Relaxed crystal structures

Na3Mg(CO3)2Cl (Fd-3), relaxed in r2SCAN:
{"group": "Fd-3", "origin": 2, "cell": {"a": 14}, "sites": [["Na", "48f", 0.3982, 0.125, 0.125], ["Mg", "16c", 0, 0, 0], ["C", "32e", 0.2169, 0.2169, 0.2169], ["O", "96g", 0.0141, 0.1046, 0.2712], ["Cl", "16d", 0.5, 0.5, 0.5]]}

LiClO4 (Pna21), relaxed in r2SCAN:
{"group": "Pna2_1", "cell": {"a": 8.632, "b": 4.871, "c": 6.827}, "sites": [["Li", "4a", 0.0174, -0.0408, 0.021], ["Cl", "4a", 0.1843, 0.4544, 0.2456], ["O", "4a", 0.1313, 0.7355, 0.2379], ["O", "4a", 0.3531, 0.4477, 0.2505], ["O", "4a", 0.1321, 0.3102, 0.0739], ["O", "4a", 0.1281, 0.3266, 0.4219]]}

Ba(ClO4)2 (Fddd), relaxed in r2SCAN:
{"group": "Fddd", "origin": 1, "cell": {"a": 16.637, "b": 13.886, "c": 5.926}, "sites": [["Ba", "8a", 0, 0, 0], ["Cl", "16e", 0.324, 0, 0], ["O", "32h", 0.3741, 0.0079, 0.1988], ["O", "32h", 0.2739, 0.0845, 0.9857]]}

Na13Mg4(CO3)8Cl5 (F23), relaxed in r2SCAN:
{"group": "F23", "cell": {"a": 14.04}, "sites": [["Na", "24f", 0.284, 0, 0], ["Na", "24g", 0.4875, 0.25, 0.25], ["Na", "4c", 0.25, 0.25, 0.25], ["Mg", "16e", 0.8773, 0.8773, 0.8773], ["C", "16e", 0.0917, 0.0917, 0.0917], ["C", "16e", 0.6579, 0.6579, 0.6579], ["O", "48h", 0.8916, 0.979, 0.1475], ["O", "48h", 0.8647, 0.7698, 0.6065], ["Cl", "16e", 0.356, 0.356, 0.356], ["Cl", "4b", 0.5, 0.5, 0.5]]}
